Relaxed structures: Pt3Sc on amorphous Al2O3

The learned potential PET-MAD made the oxide and the electrode by melting and quenching. DFT then relaxed the atoms toward forces of 0.1 eV/Å.

A periodic stack of oxide and electrode (Al58O87Pt52Sc17), relaxed in r2SCAN:
214
Lattice="10.5 0 0 0 10.5 0 0 0 26.9173" pbc="T T T"
O 8.76 2.135 0.193
O 8.885 5.552 0.308
O 0.643 6.521 0.251
O 4.276 10.006 0.273
Al 1.476 2.793 0.362
O 6.265 6.472 0.437
O 8.654 8.092 0.396
Al 8.29 9.911 0.504
Al 4.568 1.129 0.641
O 3.277 2.362 0.563
O 0.085 3.8 0.928
O 1.704 9.23 0.989
Al 4.922 5.54 1.085
O 0.934 1.278 1.336
Al 7.25 7.575 1.325
O 3.308 6.114 1.439
O 6.758 9.191 1.506
Al 10.278 5.415 1.561
O 8.35 0.396 2.023
Al 8.846 2.095 1.968
O 5.609 1.224 2.056
O 7.557 3.238 2.519
O 5.576 4.824 2.507
Al 1.844 9.276 2.724
O 0.954 5.972 2.787
Al 6.692 10.392 2.798
O 7.197 6.843 2.92
Al 0.837 1.103 3.1
Al 7.441 4.976 3.084
O 9.191 5.325 3.099
Al 2.628 6.252 3.068
O 10.015 2.305 3.27
Al 6.165 2.39 3.256
O 0.218 9.843 3.299
O 2.525 0.278 3.367
O 2.519 7.926 3.669
O 5.801 9.257 3.999
O 3.112 4.943 4.144
O 6.935 1.097 4.202
Al 4.939 4.809 4.176
Al 10.411 5.946 4.228
O 4.895 3.025 4.289
Al 6.374 7.603 4.261
O 5.002 6.557 4.662
O 6.832 4.685 4.751
O 1.198 1.766 4.901
Al 10.32 9.286 4.926
Al 10.319 2.86 4.952
O 0.172 7.511 5.026
Al 2.386 0.53 5.145
O 0.523 4.518 5.118
Al 2.121 8.024 5.524
O 4.052 0.791 5.636
Al 5.085 9.847 5.554
O 8.89 10.024 5.568
O 8.74 2.631 5.688
O 7.325 7.705 5.716
O 1.432 9.638 5.686
Al 2.216 4.702 5.814
Al 7.644 1.111 5.887
Al 4.675 2.43 5.945
O 3.915 8.606 6.033
Al 7.499 3.825 6.173
O 2.627 6.432 6.157
Al 4.338 6.917 6.318
O 6.352 2.502 6.501
O 3.345 3.472 6.495
O 6.505 10.224 6.514
Al 7.929 9.146 6.815
Al 7.139 6.606 7.133
O 8.084 5.134 7.171
O 5.477 6.289 7.381
O 8.039 7.828 8.027
Pt 10.44 2.92 8.214
Pt 1.113 5.622 8.298
Sc 2.514 2.959 8.389
Pt 8.905 0.508 8.505
Pt 1.12 8.414 8.777
Pt 0.994 0.509 8.922
Pt 3.736 0.61 8.91
Pt 6.33 0.287 9.027
Sc 9.056 5.1 9.06
Pt 7.938 2.789 9.606
Sc 8.11 8.641 9.847
Pt 6.208 5.043 9.92
Pt 3.568 4.65 10.084
Sc 5.325 2.509 10.214
Pt 2.89 7.266 10.391
Pt 0.939 4.183 10.464
Pt 0.017 6.896 10.594
Pt 5.581 7.643 10.639
Sc 10.187 1.884 10.982
Pt 2.596 1.966 10.961
Sc 2.337 9.749 11.076
Pt 10.198 9.591 11.206
Pt 7.748 0.397 11.294
Pt 5.048 0.002 11.436
Pt 7.881 6.497 11.408
Pt 7.118 3.787 12.12
Sc 4.929 5.482 12.34
Pt 9.79 4.961 12.445
Pt 4.604 2.468 12.743
Pt 2.388 4.106 12.653
Sc 1.642 6.62 12.706
Pt 4.004 8.073 12.811
Sc 6.835 8.611 12.901
Pt 9.439 7.612 13.275
Pt 1.127 1.512 13.393
Pt 9.143 2.556 13.404
Pt 3.449 0.188 13.583
Pt 1.11 9.21 13.632
Pt 9.027 10.29 13.554
Sc 6.691 1.365 13.664
Sc 8.226 5.447 14.521
Pt 5.635 4.111 14.592
Pt 0.6 4.091 14.726
Pt 3.141 5.448 14.833
Pt 5.573 6.817 14.776
Sc 2.977 2.635 14.988
Pt 5.414 9.497 15.008
Pt 0.658 6.746 15.284
Sc 3.051 8.216 15.336
Pt 1.923 0.109 15.819
Sc 10.169 1.687 15.829
Pt 7.642 0.233 15.918
Pt 7.572 2.924 15.945
Pt 9.988 9.213 15.925
Pt 7.48 8.051 16.11
Pt 5.159 1.454 16.161
Pt 6.889 5.477 16.786
Pt 4.302 3.977 16.967
Pt 9.463 4.447 17.104
Pt 3.91 6.63 17.211
Sc 1.752 4.987 17.417
Pt 2.719 1.925 17.535
Sc 9.467 6.985 17.536
Pt 1.585 8.165 17.529
Pt 8.666 1.619 18.014
Pt 0.603 0.135 18.1
Pt 8.609 9.453 18.179
Sc 6.215 2.792 18.282
Pt 0.438 2.749 18.529
O 2.065 5.486 19.425
O 9.653 6.92 19.589
O 5.872 1.481 19.79
O 5.039 4.213 19.85
O 7.556 3.685 20.119
Al 0.669 6.274 20.212
O 6.753 6.798 20.244
Al 3.497 4.968 20.314
O 7.808 9.29 20.289
Al 9.413 3.47 20.413
Al 6.505 5.061 20.384
Al 6.709 0.101 20.524
Al 8.38 7.654 20.534
O 0.014 4.844 21.09
O 4.03 6.604 21.141
Al 6.117 2.656 21.187
Al 5.456 7.744 21.155
O 5.25 9.56 21.206
O 1.271 7.333 21.514
O 2.777 4.102 21.742
O 7.187 1.226 21.825
O 9.311 2.882 22.055
O 6.161 4.422 22.09
O 4.73 1.968 22.234
O 8.935 7.304 22.212
Al 4.452 0.137 22.39
Al 1.034 4.381 22.457
Al 2.739 6.756 22.508
O 6.253 7.346 22.67
O 2.764 0.529 22.801
Al 3.015 2.549 22.804
Al 8.331 1.866 23
Al 0.074 7.291 23.04
Al 5.752 5.697 23.199
O 1.321 2.846 23.268
O 1.295 5.902 23.404
O 3.128 8.345 23.385
O 0.358 9.06 23.562
O 4.104 6.02 23.726
Al 7.852 7.376 23.683
Al 2.007 9.708 23.747
O 5.273 0.128 23.968
O 9.572 1.012 23.966
O 7.899 9.14 24.15
Al 5.343 1.889 24.256
O 7.088 2.191 24.255
O 3.875 2.894 24.362
Al 0.17 2.367 24.5
O 6.98 5.908 24.481
Al 9.517 9.83 24.529
O 9.482 7.121 24.642
Al 4.135 7.513 24.652
O 9.802 3.754 24.97
Al 6.383 9.669 24.985
O 5.539 8.222 25.252
O 2.053 9.918 25.492
O 1.058 1.765 25.871
O 3.065 7.377 26.05
Al 7.238 2.037 26.103
Al 3.82 3.383 26.077
Al 6.588 5.299 26.058
O 7.21 0.181 26.185
O 5.37 2.004 26.15
O 7.339 3.812 26.307
O 9.836 10.019 26.287
O 2.278 4.305 26.384
O 4.872 4.762 26.416
Al 9.63 6.95 26.372
Al 9.146 3.846 26.556
Al 2.983 9.04 26.72
Al 0.914 0.175 26.795
Al 2.261 5.996 26.821

A periodic stack of oxide and electrode (Al58O87Pt52Sc17), relaxed in r2SCAN:
214
Lattice="10.5 0 0 0 10.5 0 0 0 26.6996" pbc="T T T"
O 9.879 0.911 0.074
O 7.048 2.437 0.361
O 6.77 7.528 0.439
O 2.418 1.669 0.581
O 2.197 9.784 0.556
Al 2.103 7.915 0.65
Al 8.208 1.165 0.874
O 4.014 7.966 0.902
Al 0.345 9.983 0.882
O 0.203 3.157 1.247
O 5.012 3.62 1.194
Al 6.816 4.168 1.155
Al 1.319 4.633 1.309
O 2.189 6.301 1.443
O 0.492 8.277 1.561
O 10.251 5.421 1.889
Al 2.547 0.582 2.054
Al 7.04 7.294 2.193
O 6.466 5.645 2.26
O 0.811 0.416 2.444
Al 9.582 3.848 2.404
O 8.575 0.755 2.489
O 7.855 3.726 2.483
Al 4.004 3.426 2.644
Al 10.318 7.03 2.589
Al 4.303 8.292 2.606
O 2.457 4.269 2.747
O 6.021 8.575 2.907
O 8.62 7.447 2.965
O 3.666 1.715 3.089
Al 2.497 5.995 3.143
O 3.285 9.578 3.266
Al 9.986 1.075 3.441
O 3.943 6.833 3.635
O 9.981 2.853 3.808
O 1.054 6.685 3.838
Al 6.884 4.707 3.87
O 4.916 4.098 4.036
O 8.818 5.302 4.465
Al 6.277 9.347 4.539
O 5.984 0.563 4.573
Al 4.349 1.264 4.677
O 6.599 6.343 4.784
Al 8.325 7.013 4.793
O 10.044 0.314 5.023
O 7.344 3.362 5.051
Al 9.088 3.706 5.112
Al 3.166 9.211 5.138
Al 4.938 6.761 5.177
O 7.759 8.784 5.182
O 4.866 8.554 5.332
Al 0.926 6.894 5.635
O 9.827 7.654 5.593
O 3.215 0.378 5.697
Al 6.764 1.839 5.715
Al 4.216 3.89 5.748
Al 9.329 9.364 5.797
O 2.154 8.084 5.872
O 5.056 2.337 5.984
O 2.652 3.05 5.971
O 1.06 5.293 6.229
O 4.374 5.557 6.346
O 9.96 3.065 6.436
O 8.046 1.153 6.57
Al 9.841 1.221 6.741
Al 1.13 3.642 6.814
Al 2.817 1.478 7.114
O 9.854 9.969 7.34
O 1.049 1.618 7.443
Sc 4.067 5.99 8.434
Pt 7.192 7.756 8.801
Pt 1.523 5.043 8.884
Pt 1.94 7.806 8.943
Pt 4.76 8.536 8.936
Pt 7.012 10.47 8.908
Pt 3.47 3.051 9.003
Pt 9.856 6.528 8.954
Sc 9.493 9.252 9.113
Pt 9.62 3.58 9.167
Pt 3.456 0.337 9.314
Pt 7.504 5.19 9.279
Sc 1.164 2.005 9.561
Pt 7.141 2.603 9.684
Pt 5.245 4.555 10.311
Pt 9.203 1.117 10.432
Pt 1.143 10.106 10.552
Pt 4.847 1.931 11.017
Pt 8.292 7.054 11.011
Pt 3.309 8.619 11.128
Sc 5.958 10.096 11.1
Pt 2.656 4.58 11.188
Sc 0.962 6.932 11.153
Sc 5.442 6.873 11.42
Sc 9.117 4.361 11.541
Pt 9.54 9.307 11.948
Pt 6.835 3.121 12.344
Pt 3.173 0.427 12.462
Pt 0.381 1.027 12.921
Pt 7.696 0.63 12.95
Pt 7.253 8.443 13.024
Pt 4.69 4.572 13.11
Pt 2.968 6.613 13.052
Pt 0.734 4.75 13.222
Pt 7.242 5.71 13.236
Pt 9.701 6.932 13.224
Pt 2.518 2.832 13.277
Pt 1.386 8.868 13.263
Pt 4.654 8.839 13.455
Pt 9.101 2.841 13.795
Sc 5.282 1.53 13.858
Sc 9.423 10.024 14.754
Sc 2.14 0.43 14.933
Sc 5.343 6.615 14.962
Pt 6.737 3.735 15.078
Pt 6.539 9.847 15.196
Sc 9.155 5.018 15.297
Pt 2.875 8.175 15.349
Pt 4.084 3.413 15.437
Sc 2.177 5.401 15.351
Pt 0.708 3.032 15.466
Pt 0.314 7.476 15.528
Pt 8.039 7.574 15.508
Pt 5.777 1.527 16.593
Pt 8.277 0.701 16.919
Pt 4.389 9.617 16.945
Pt 0.42 0.773 16.985
Pt 3.09 1.478 17.136
Pt 6.606 5.804 17.247
Pt 3.992 6.556 17.301
Pt 9.561 8.946 17.348
Pt 8.008 3.273 17.529
Pt 2.737 4.104 17.605
Pt 9.154 6.204 17.697
Pt 1.299 6.34 17.737
Sc 6.84 8.642 17.732
Sc 1.824 9.003 17.784
Sc 0.028 3.868 18.053
Sc 5.332 3.685 18.253
Al 3.394 0.484 19.407
O 4.754 1.873 19.621
O 7.559 8.556 19.689
O 2.098 9.715 19.677
O 7.524 0.821 19.784
Al 8.849 2.164 19.947
O 10.324 3.322 19.974
O 9.984 0.741 20.14
O 4.865 4.271 20.185
Al 8.642 9.927 20.235
O 2.392 1.755 20.415
O 4.734 10.011 20.351
Al 5.931 0.857 20.464
Al 7.388 7.092 20.637
Al 3.769 2.949 20.7
Al 0.737 10.149 20.683
O 5.526 7.124 20.79
Al 1.197 2.954 20.949
O 10.063 8.83 20.916
O 7.309 5.301 21.121
O 2.417 4.223 21.207
Al 5.527 5.421 21.235
Al 4.678 8.575 21.346
O 8.417 2.59 21.761
O 8.254 10.123 22.019
O 6.13 1.429 22.085
Al 8.223 4.276 22.267
O 7.993 7.489 22.253
O 3.246 8.535 22.407
O 1.129 10.434 22.448
O 4.03 2.832 22.501
Al 9.28 8.708 22.557
O 0.771 2.679 22.664
Al 3.274 4.392 22.735
O 5.624 8.944 22.809
Al 7.81 1.127 22.857
O 4.799 5.325 22.869
O 9.635 4.886 23.153
Al 1.763 8.974 23.233
Al 5.172 1.907 23.546
O 0.266 8.077 23.475
Al 0.538 1.189 23.566
Al 6.946 8.097 23.561
Al 0.535 4.05 23.737
O 7.321 4.306 23.833
O 2.107 4.898 23.94
Al 4.208 9.399 23.867
O 9.362 0.859 23.999
O 4.101 0.64 24.148
O 8.312 8.877 24.344
O 6.695 1.089 24.369
Al 5.704 5.002 24.455
O 6.54 6.721 24.645
O 2.607 9.348 24.73
O 5.102 3.304 24.942
Al 8.788 4.581 24.925
O 1.479 1.405 25.028
O 10.206 3.512 25.223
Al 0.065 7.605 25.176
O 5.302 8.956 25.288
O 9.335 6.357 25.422
Al 9.021 10.241 25.391
Al 2.616 5.527 25.574
O 4.36 5.973 25.593
Al 6.087 0.031 25.661
Al 2.892 0.48 25.808
O 1.643 7.03 25.787
Al 7.718 6.66 25.978
O 10.273 9.121 26.006
Al 5.121 7.489 26.281
O 7.519 4.929 26.356
Al 0.881 2.441 26.458
Al 5.308 2.503 26.54
O 1.976 4.179 26.454
O 7.6 10.331 26.533
O 4.768 0.831 26.557

A periodic stack of oxide and electrode (Al58O87Pt52Sc17), relaxed in r2SCAN:
214
Lattice="10.5 0 0 0 10.5 0 0 0 27.7641" pbc="T T T"
O 8.646 8.898 0.203
O 6.381 0.547 0.446
O 0.872 1.23 0.423
O 8.572 2.361 0.628
O 6.075 7.929 0.583
Al 6.804 6.356 0.746
Al 6.973 9.394 0.827
Al 9.738 7.629 0.888
Al 3.768 6.548 1.261
Al 2.438 1.813 1.393
Al 10.107 1.982 1.377
O 5.301 5.5 1.402
Al 2.171 9.104 1.618
O 8.349 6.778 1.702
O 0.726 8.006 1.824
Al 7.419 1.444 1.883
O 3.514 3.134 2.023
O 2.474 5.643 2.075
O 6.321 2.682 2.335
O 3.55 8.103 2.255
O 2.489 0.254 2.353
Al 5.153 3.92 2.413
O 0.948 2.641 2.476
O 7.259 10.116 2.493
O 9.172 1.506 2.846
Al 1.316 6.533 3.117
Al 2.676 4.012 3.323
Al 8.421 6.416 3.405
O 10.14 6.188 3.687
Al 10.481 2.047 3.92
O 4.362 4.599 3.889
O 7.472 5.063 3.896
Al 2.502 0.667 4.09
Al 3.752 8.235 4.108
Al 7.016 9.376 4.056
O 1.628 5.008 4.275
O 1.896 7.819 4.25
O 8.166 7.988 4.267
O 5.6 8.345 4.34
O 2.84 2.364 4.451
O 0.789 0.588 4.638
O 3.5 9.915 4.786
O 10.224 3.35 5.081
Al 0.083 5.171 5.148
O 7.033 0.121 5.423
Al 4.365 5.284 5.494
O 3.918 7.012 5.54
Al 7.469 4.792 5.618
O 5.441 2.683 5.836
Al 8.707 7.614 5.927
Al 1.308 7.798 5.92
Al 3.728 2.582 5.999
O 8.936 5.836 5.985
Al 5.609 7.558 6.026
O 6.005 5.739 6.122
O 10.141 8.6 6.07
Al 0.337 10.288 6.212
Al 6.825 1.8 6.285
O 7.985 3.179 6.413
O 3.27 4.265 6.488
O 1.054 6.155 6.484
Al 3.478 9.969 6.627
Al 9.752 2.788 6.722
O 1.827 9.309 6.716
O 7.267 8.169 6.776
O 9.93 1.076 6.902
O 3.256 1.17 6.889
O 4.993 9.083 6.923
Al 6.606 9.8 7.008
Al 1.91 4.906 7.496
O 0.341 3.862 7.646
O 6.764 0.84 7.84
Pt 3.663 0.463 9.098
Pt 3.237 8.306 9.531
Pt 1.082 1.037 9.626
Pt 2.94 3.026 9.722
Sc 0.383 3.863 9.697
Pt 2.815 5.637 9.663
Sc 6.61 1.229 9.88
Sc 0.849 7.397 10.135
Pt 5.261 6.964 10.511
Pt 7.625 3.656 10.597
Pt 7.747 8.072 10.567
Pt 9.309 1.667 10.74
Pt 5.086 4.324 10.659
Pt 9.2 5.83 10.674
Pt 10.036 9.592 10.84
Pt 5.205 9.7 10.886
Sc 2.492 10.208 11.362
Pt 4.466 1.744 11.495
Pt 1.279 2.373 11.97
Pt 1.03 5.392 12.043
Pt 7.732 10.346 12.073
Pt 6.884 5.72 12.284
Sc 3.552 6.822 12.418
Sc 9.384 3.668 12.587
Pt 3.336 4.097 12.741
Sc 9.065 7.632 12.721
Pt 1.105 8.403 12.795
Sc 5.993 3.191 13.029
Pt 6.108 8.23 12.961
Sc 10.392 0.484 13.265
Pt 5.657 0.484 13.664
Pt 3.529 9.238 13.763
Pt 3.073 1.511 13.886
Pt 8.1 1.522 14.318
Pt 1.212 3.52 14.347
Pt 5.071 5.669 14.31
Pt 10.114 5.636 14.448
Pt 7.857 4.157 14.678
Pt 7.843 9.393 14.725
Pt 7.6 6.754 14.789
Pt 2.072 7.034 14.868
Sc 5.327 8.303 15.615
Sc 3.6 3.713 15.751
Pt 9.852 0.103 15.902
Pt 6.115 2.558 15.928
Pt 4.299 0.302 15.983
Sc 1.985 9.47 15.979
Pt 1.582 1.611 16.178
Sc 9.729 3.012 16.206
Sc 9.864 7.601 16.209
Pt 1.306 5.109 16.573
Sc 6.509 5.314 16.758
Pt 3.917 6.317 16.759
Pt 7.498 8.031 17.278
Sc 7.471 0.323 17.401
Pt 4.911 9.128 18.104
Pt 0.18 9.268 18.112
Pt 5.148 1.316 18.238
Pt 7.656 3.056 18.178
Pt 2.288 3.19 18.245
Pt 4.923 3.845 18.244
Pt 2.492 8.048 18.209
Pt 2.538 0.37 18.336
Pt 10.161 1.364 18.419
Pt 0.287 6.64 18.496
Pt 10.253 4.005 18.556
Pt 8.302 5.756 18.584
Pt 5.611 6.576 18.857
O 7.773 9.64 18.92
Sc 3.119 5.616 19.294
Al 8.477 10.235 20.379
Al 8.1 2.718 20.526
O 10.176 9.748 20.829
O 2.614 10.097 20.866
O 6.637 6.54 20.97
O 7.461 1.051 21.098
O 3.134 6.817 21.061
O 4.793 1.854 21.195
O 6.918 3.943 21.155
Al 1.071 0.228 21.327
O 1.348 2.066 21.314
Al 3.46 8.641 21.344
O 5.231 9.256 21.256
Al 8.029 5.435 21.418
O 9.543 6.528 21.368
O 9.312 3.659 21.453
O 3.562 4.061 21.513
Al 3.093 2.23 21.605
Al 5.335 3.532 21.649
O 8.029 8.941 21.65
Al 5.804 0.457 21.676
Al 6.502 8.08 21.701
Al 9.682 8.245 21.708
Al 0.379 3.388 22.125
Al 2.794 5.543 22.268
O 1.092 5.046 22.414
O 3.137 8.433 23.107
O 0.953 10.452 23.071
Al 10.17 6.116 23.17
O 0.18 7.889 23.157
O 3.109 1.76 23.335
O 8.26 5.799 23.265
O 5.601 0.45 23.42
O 5.464 3.369 23.408
O 6.076 7.791 23.421
O 3.78 5.815 23.712
O 0.46 2.766 23.768
Al 1.51 8.893 24.005
Al 4.382 7.499 24.057
Al 1.591 1.218 24.157
Al 4.682 1.904 24.239
Al 7.207 6.707 24.386
Al 4.886 4.615 24.563
O 0.002 5.507 24.861
Al 5.72 9.974 24.973
O 5.914 5.846 25.138
O 2.165 10.18 25.2
O 3.966 3.34 25.323
Al 0.331 3.691 25.317
O 1.881 7.61 25.338
O 4.531 8.626 25.438
O 8.457 7.257 25.542
O 7.276 9.674 25.547
O 4.958 0.894 25.706
O 1.387 1.987 25.82
O 10.236 9.852 26.027
Al 8.729 9.017 26.141
O 9.297 3.846 26.196
Al 9.202 5.743 26.268
O 1.697 4.446 26.434
Al 3.013 8.542 26.391
Al 2.733 2.993 26.468
Al 1.527 6.264 26.499
Al 1.131 0.183 26.68
O 6.279 3.02 26.897
Al 7.868 3.523 27.23
Al 5.335 1.632 27.262
O 7.773 5.328 27.418
O 10.426 6.554 27.355
O 3.032 6.935 27.417
O 3.502 1.923 27.652
O 2.261 9.53 27.664

A periodic stack of oxide and electrode (Al58O87Pt52Sc17), relaxed in r2SCAN:
214
Lattice="10.5 0 0 0 10.5 0 0 0 26.9107" pbc="T T T"
O 8.077 2.995 0.007
O 9.062 5.594 0.009
O 8.36 0.245 0.188
Al 5.012 5.018 0.384
O 5.422 3.232 0.605
Al 7.823 6.837 0.559
O 6.052 6.367 0.669
O 3.291 5.221 0.879
O 4.652 0.586 1.002
O 3.918 8.304 1.004
Al 2.323 7.358 1.158
Al 3.064 9.977 1.206
Al 0.879 1.936 1.285
O 0.838 6.162 1.266
O 7.259 8.425 1.43
Al 7.035 3.068 1.469
O 1.737 3.364 1.722
Al 5.534 7.905 1.785
Al 8.64 0.52 1.873
O 2.228 0.935 1.918
O 1.66 8.907 1.923
O 8.563 6.54 2.235
O 7.097 1.395 2.259
O 9.944 1.694 2.307
Al 2.248 4.948 2.427
Al 5.505 0.627 2.545
O 9.431 9.61 2.522
O 6.981 4.318 2.619
Al 10.218 6.113 2.666
O 2.798 6.66 2.833
Al 8.386 8.235 2.851
O 5.435 9.431 2.915
Al 2.852 2.315 3.011
O 3.443 3.992 3.401
O 5.733 6.997 3.388
Al 0.613 9.028 3.379
O 4.42 1.533 3.595
O 0.726 5.034 3.622
Al 6.745 5.555 3.83
O 10.106 7.563 3.757
Al 10.446 1.392 3.979
O 1.538 2.112 4.219
Al 3.261 7.157 4.422
O 7.727 8.378 4.519
Al 5.945 8.765 4.499
O 0.444 10.306 4.552
O 8.926 1.184 4.857
O 1.927 8.316 4.896
Al 4.033 4.341 5.031
O 5.71 4.804 5.127
O 8.056 5.769 5.076
O 4.397 8.271 5.293
O 6.039 10.483 5.254
Al 4.784 1.441 5.405
Al 1.13 5.123 5.352
O 2.881 5.685 5.383
Al 9.056 7.247 5.35
Al 7.426 0.986 5.781
O 6.371 2.375 5.791
O 3.253 0.509 5.935
O 3.673 2.861 5.879
Al 2.054 2.006 5.952
Al 3.128 9.295 6.024
O 0.151 6.375 6.088
Al 9.867 10.493 6.102
O 1.051 3.627 6.212
Al 6.956 4.045 6.265
O 9.834 8.697 6.318
Al 0.906 7.913 6.449
O 0.488 1.296 6.739
O 8.606 3.517 6.962
O 8.393 0.37 7.133
Al 10.273 2.911 7.232
O 2.196 8.647 7.356
Pt 5.779 4.271 8.498
Pt 5.795 9.043 8.726
Pt 5.394 1.281 8.842
Pt 3.164 4.061 8.776
Sc 8.312 4.31 8.904
Sc 7.86 0.401 9.063
Pt 0.486 4.156 9.155
Pt 7.192 6.849 9.253
Pt 3.131 8.64 9.28
Pt 9.79 6.414 9.705
Sc 4.642 6.52 9.686
Pt 2.052 6.069 10.096
Pt 1.758 2.096 10.164
Pt 8.69 8.766 10.377
Pt 10.364 0.302 10.651
Sc 4.393 2.969 10.678
Pt 0.893 8.399 10.66
Pt 9.432 2.77 10.78
Pt 3.568 0.289 10.899
Pt 6.91 1.942 11.095
Pt 6.529 4.913 11.191
Pt 6.098 9.673 11.233
Sc 1.192 4.143 11.833
Pt 3.711 8.242 11.829
Pt 3.963 5.423 12.194
Pt 9.441 5.564 12.181
Sc 7.316 7.396 12.155
Sc 8.448 0.214 12.528
Sc 1.618 10.071 12.583
Pt 1.605 6.702 12.72
Pt 2.782 2.154 12.752
Pt 9.867 8.213 13.032
Sc 4.917 0.593 13.227
Pt 5.386 3.251 13.183
Sc 8.079 3.472 13.174
Pt 0.015 1.855 13.255
Pt 5.516 8.644 13.795
Pt 6.221 5.693 13.861
Pt 2.346 4.296 14.305
Pt 10.268 4.281 14.569
Pt 2.834 8.863 14.62
Pt 8.666 6.451 14.74
Pt 7.951 9.372 14.743
Pt 6.955 1.549 14.814
Sc 3.851 6.487 14.754
Pt 0.168 9.937 14.939
Pt 2.819 0.955 15.164
Pt 0.84 6.938 15.206
Sc 4.366 3.147 15.656
Sc 9.587 1.903 15.835
Pt 7.829 4.088 15.919
Pt 6.4 7.372 15.913
Sc 5.212 9.989 16.408
Pt 1.499 2.895 16.577
Pt 2.781 5.289 16.893
Sc 9.382 8.404 16.864
Pt 7.845 0.299 17.069
Pt 5.469 5.117 17.078
Sc 10.377 5.129 17.16
Pt 6.218 2.548 17.335
Pt 2.712 9.703 17.281
Pt 0.275 0.246 17.488
Pt 4.184 7.457 17.492
Pt 7.968 6.277 17.669
Pt 1.314 7.483 17.7
Pt 3.605 1.619 17.831
Pt 6.709 8.601 18.279
Pt 5.813 0.498 18.919
O 9.685 5.43 19.096
Sc 4.289 8.984 19.554
O 0.19 0.349 19.764
Al 0.073 6.946 19.828
O 8.055 1.662 20.321
Al 9.243 4.393 20.427
O 1.527 8.069 20.367
Al 1.383 9.822 20.425
O 3.064 10.428 20.417
Al 3.908 1.604 20.521
O 10.437 3.102 20.63
O 7.521 4.274 20.628
Al 9.705 1.443 20.653
O 9.298 7.805 20.678
O 5.194 2.871 20.825
O 1.104 5.709 20.919
Al 6.895 2.673 21.057
O 2.832 3.081 21.134
O 6.479 7.144 21.11
Al 1.351 3.952 21.325
Al 2.294 6.964 21.591
O 3.872 8.212 21.648
Al 7.891 8.213 21.617
Al 4.295 4.07 21.795
Al 7.457 5.682 21.844
O 3.637 5.756 21.772
O 9.239 5.284 21.971
Al 5.056 6.856 22.189
O 7.421 9.715 22.246
O 1.525 10.048 22.215
Al 3.327 9.824 22.348
O 4.247 0.828 22.353
O 9.662 0.964 22.415
O 5.899 5.038 22.436
O 6.824 1.981 22.798
Al 7.982 0.622 23.003
O 1 4.288 23.027
Al 0.041 5.857 23.055
O 7.936 7.079 23.068
O 1.339 7.205 23.183
Al 0.536 0.404 23.344
Al 5.145 1.841 23.462
O 4.471 3.457 23.501
O 5.336 6.832 23.993
O 3.32 9.17 24.063
O 1.283 1.8 24.183
Al 5.351 4.944 24.223
Al 0.564 3.433 24.478
Al 7.061 6.999 24.569
Al 1.728 8.345 24.607
O 8.255 0.41 24.75
O 9.922 5.664 24.686
O 0.777 9.879 24.765
O 9.386 3.031 24.861
O 7.025 5.157 25.002
O 4.93 1.145 25.094
Al 4.366 9.878 25.327
Al 8.556 4.45 25.637
O 5.914 9.262 25.639
Al 1.655 0.868 25.683
O 4.322 4.757 25.671
O 1.197 4.406 25.871
O 7.983 7.825 25.87
Al 7.578 9.613 25.946
Al 8.94 1.625 26.005
O 1.555 7.35 26.107
Al 0.293 5.977 26.302
O 2.864 10.218 26.335
O 2.889 2.353 26.355
Al 2.789 4.117 26.443
O 0.25 1.449 26.638
Al 4.549 1.864 26.698
